Relaxed structures: GaP/Al0.5Ga0.5P on Al0.5Ga0.5P(001)

Each layer is strained to the substrate's lattice, and an alloy is one quasirandom cell.

A superlattice of the two layers (Al12Ga36P48), relaxed in r2SCAN:
96
Lattice="7.706 0 0 0 7.706 0 0 0 32.6226" pbc="T T T"
Ga 3.854 3.854 0.674
Ga 7.705 3.854 0.672
Ga 3.854 7.705 0.672
Ga 7.705 7.705 0.671
P 5.78 0 2.029
P 1.926 3.855 2.028
P 5.78 3.853 2.03
P 1.926 7.705 2.027
Ga 1.926 1.926 3.384
Ga 5.779 1.926 3.385
Ga 1.926 5.78 3.386
Ga 5.779 5.78 3.386
P 0 1.926 4.741
P 3.853 1.926 4.741
P 0 5.78 4.742
P 3.853 5.78 4.742
Ga 0 0 6.098
Ga 3.853 0 6.098
Ga 0 3.853 6.098
Ga 3.853 3.853 6.098
P 1.926 0 7.454
P 5.779 0 7.454
P 1.926 3.853 7.454
P 5.779 3.853 7.454
Ga 1.926 1.927 8.81
Ga 5.779 1.927 8.81
Ga 1.926 5.78 8.81
Ga 5.779 5.78 8.81
P 0 1.927 10.167
P 3.853 1.926 10.166
P 0 5.78 10.167
P 3.853 5.78 10.166
Ga 0 0 11.523
Ga 3.853 0 11.522
Ga 0 3.853 11.523
Ga 3.853 3.853 11.521
P 1.927 0.001 12.88
P 5.779 0 12.879
P 1.928 3.853 12.878
P 5.778 3.853 12.876
Ga 1.927 1.928 14.236
Ga 5.78 1.928 14.234
Ga 1.927 5.778 14.234
Ga 5.78 5.778 14.233
P 3.855 1.927 15.592
P 7.705 1.926 15.594
P 0 5.781 15.592
P 3.854 5.779 15.591
Ga 0 3.855 16.949
Ga 3.854 3.855 16.95
Ga 3.856 7.705 16.948
Al 0.001 7.705 16.953
P 1.929 0 18.314
P 5.779 0.001 18.314
P 1.927 3.853 18.312
P 5.78 3.851 18.312
Al 1.929 1.928 19.675
Al 5.777 1.927 19.678
Al 1.928 5.778 19.672
Ga 5.776 5.776 19.672
P 0 1.926 21.039
P 3.853 1.928 21.042
P 3.853 5.78 21.039
P 7.705 5.78 21.036
Al -0.001 3.855 22.4
Ga 3.856 3.857 22.405
Al 3.854 7.705 22.406
Al 7.705 7.704 22.404
P 5.779 0 23.767
P 1.927 3.853 23.764
P 5.78 3.853 23.765
P 1.926 7.704 23.766
Al 1.927 1.927 25.127
Ga 5.777 1.929 25.129
Ga 1.928 5.775 25.13
Ga 5.778 5.777 25.129
P 3.853 1.927 26.49
P 7.705 1.928 26.488
P 3.854 5.779 26.489
P 7.705 5.78 26.488
Al 7.705 0 27.849
Ga 3.856 3.855 27.849
Ga 7.703 3.856 27.848
Ga 3.857 7.704 27.848
P 1.927 0 29.21
P 1.927 3.853 29.211
P 5.78 3.853 29.214
P 5.78 7.705 29.214
Al 1.928 1.927 30.572
Al 5.778 1.925 30.576
Al 1.928 5.78 30.57
Ga 5.777 5.778 30.575
P 0 1.926 31.932
P 3.852 1.928 31.935
P 0.001 5.779 31.932
P 3.852 5.778 31.934
